Relaxed surfaces of SmBi3 (Pm-3m)

Miller indices refer to the conventional cell with roughly a = 4.9 Å. A slab's termination, or an adsorbate's site, needn't be the most stable one. Unless it was free, the lattice is the bulk crystal's, which may come from another functional.

A (111) slab (15 Bi and 5 Sm atoms), relaxed in r2SCAN+rVV10:
20
Lattice="6.9678 0 0 3.4839 6.0343 0 0 0 26.8384" pbc="T T F"
Bi 5.301 3.061 7.627
Bi 8.634 3.061 7.627
Bi 6.968 5.947 7.627
Sm 0 0 8.121
Sm 6.968 4.023 10.489
Bi 1.77 1.022 10.59
Bi 5.198 1.022 10.59
Bi 3.484 3.991 10.59
Sm 3.484 2.011 13.419
Bi 6.968 2.011 13.419
Bi 5.226 5.029 13.419
Bi 8.71 5.029 13.419
Bi 3.484 0.032 16.248
Bi 1.77 3.001 16.248
Bi 5.198 3.001 16.248
Sm 0 0 16.349
Sm 6.968 4.023 18.717
Bi 1.667 0.962 19.212
Bi 5.301 0.962 19.212
Bi 3.484 4.11 19.212

A (100) slab (18 Bi and 6 Sm atoms), relaxed in r2SCAN+rVV10:
24
Lattice="6.9678 0 0 0 6.9678 0 0 0 30.241" pbc="T T F"
Bi 5.226 1.742 7.923
Bi 5.226 5.226 7.923
Bi 3.422 0 9.88
Bi 0.062 3.484 9.88
Sm 6.695 0 10.49
Sm 3.756 3.484 10.49
Bi 1.742 1.742 12.619
Bi 1.742 5.226 12.619
Bi 5.226 1.742 12.801
Bi 5.226 5.226 12.801
Sm 0 0 15.12
Bi 3.484 0 15.12
Bi 0 3.484 15.12
Sm 3.484 3.484 15.12
Bi 1.742 1.742 17.44
Bi 1.742 5.226 17.44
Bi 5.226 1.742 17.622
Bi 5.226 5.226 17.622
Sm 0.273 0 19.751
Sm 3.211 3.484 19.751
Bi 3.546 0 20.361
Bi 6.906 3.484 20.361
Bi 1.742 1.742 22.318
Bi 1.742 5.226 22.318

A (221) slab (42 Bi and 14 Sm atoms), relaxed in r2SCAN+rVV10:
56
Lattice="6.9678 0 0 0 20.9035 0 0 0 26.9563" pbc="T T F"
Bi 1.977 1.784 8.123
Bi 4.991 1.784 8.123
Bi 3.484 9.574 8.424
Bi 0 19.633 8.421
Bi 1.801 6.677 9.038
Bi 5.167 6.677 9.038
Bi 1.647 16.889 8.987
Bi 5.321 16.889 8.987
Sm 0 9.241 9.062
Sm 3.484 19.612 9.08
Sm 3.484 4.204 10.126
Bi 3.484 14.159 10.127
Bi 0 3.923 10.172
Sm 0 14.417 10.435
Bi 1.797 11.342 10.805
Bi 5.171 11.342 10.805
Bi 1.746 0.669 11.012
Bi 5.222 0.669 11.012
Sm 3.484 8.348 11.596
Sm 0 18.518 11.554
Bi 0 8.173 12.028
Bi 3.484 18.439 12.069
Bi 1.729 5.327 12.688
Bi 5.239 5.327 12.688
Bi 1.767 15.736 12.752
Bi 5.201 15.736 12.752
Sm 0 2.323 13.478
Bi 3.484 2.323 13.478
Bi 0 12.774 13.478
Sm 3.484 12.774 13.478
Bi 1.767 9.813 14.204
Bi 5.201 9.813 14.204
Bi 1.729 20.221 14.268
Bi 5.239 20.221 14.268
Bi 3.484 7.11 14.888
Bi 0 17.376 14.928
Sm 0 7.031 15.403
Sm 3.484 17.2 15.36
Bi 1.746 3.977 15.945
Bi 5.222 3.977 15.945
Bi 1.797 14.207 16.151
Bi 5.171 14.207 16.151
Sm 0 11.132 16.522
Sm 3.484 0.441 16.83
Bi 0 0.722 16.784
Bi 3.484 11.39 16.829
Sm 3.484 5.937 17.876
Sm 0 16.307 17.895
Bi 1.801 18.871 17.918
Bi 5.167 18.871 17.918
Bi 1.647 8.66 17.97
Bi 5.321 8.66 17.97
Bi 0 5.915 18.535
Bi 3.484 15.975 18.533
Bi 1.977 2.862 18.833
Bi 4.991 2.862 18.833

A (110) slab (24 Bi and 8 Sm atoms), relaxed in r2SCAN+rVV10 with the first 12 atoms held:
32
Lattice="6.9678 0 0 0 9.854 0 0 0 29.3957" pbc="T T F"
Bi 0 0 12.956
Sm 3.484 0 12.956
Bi 0 4.927 12.956
Sm 3.484 4.927 12.956
Bi 1.742 2.463 14.698
Bi 5.226 2.463 14.698
Bi 1.742 7.39 14.698
Bi 5.226 7.39 14.698
Sm 0 0 16.44
Bi 3.484 0 16.44
Sm 0 4.927 16.44
Bi 3.484 4.927 16.44
Bi 1.52 7.39 7.861
Bi 5.448 7.39 7.861
Bi 3.484 0.13 9.393
Bi 3.484 4.797 9.393
Sm 0 5.078 9.784
Sm 0 9.703 9.784
Bi 1.798 2.463 11.029
Bi 5.17 2.463 11.029
Bi 1.782 7.39 11.206
Bi 5.186 7.39 11.206
Bi 1.702 2.463 18.19
Bi 5.266 2.463 18.19
Bi 1.686 7.39 18.366
Bi 5.282 7.39 18.366
Sm 3.484 0.151 19.612
Sm 3.484 4.776 19.612
Bi 0 5.057 20.002
Bi 0 9.724 20.002
Bi 1.964 2.463 21.535
Bi 5.004 2.463 21.535

A (211) slab (21 Bi and 7 Sm atoms), relaxed in r2SCAN+rVV10 with the first 10 atoms held:
28
Lattice="6.9678 0 0 0 8.5338 0 0 0 29.5401" pbc="T T F"
Sm 0 5.689 12.759
Bi 3.484 5.689 12.759
Bi 1.742 0 13.764
Bi 5.226 0 13.764
Bi 0 2.845 14.77
Sm 3.484 2.845 14.77
Bi 1.742 5.689 15.776
Bi 5.226 5.689 15.776
Sm 0 0 16.781
Bi 3.484 0 16.781
Bi 5.537 0.259 7.928
Bi 3.756 2.622 8.794
Sm 0.166 2.956 9.262
Bi 5.395 5.693 9.58
Bi 1.931 5.7 9.71
Bi 0.212 8.442 10.591
Sm 3.764 8.295 10.745
Bi 5.269 2.809 11.802
Bi 1.876 2.791 11.9
Bi 1.876 2.898 17.64
Bi 5.269 2.88 17.738
Sm 3.764 5.928 18.795
Bi 0.212 5.781 18.949
Bi 1.931 8.523 19.83
Bi 5.395 8.53 19.96
Sm 0.166 2.733 20.278
Bi 3.756 3.067 20.746
Bi 5.537 5.43 21.612
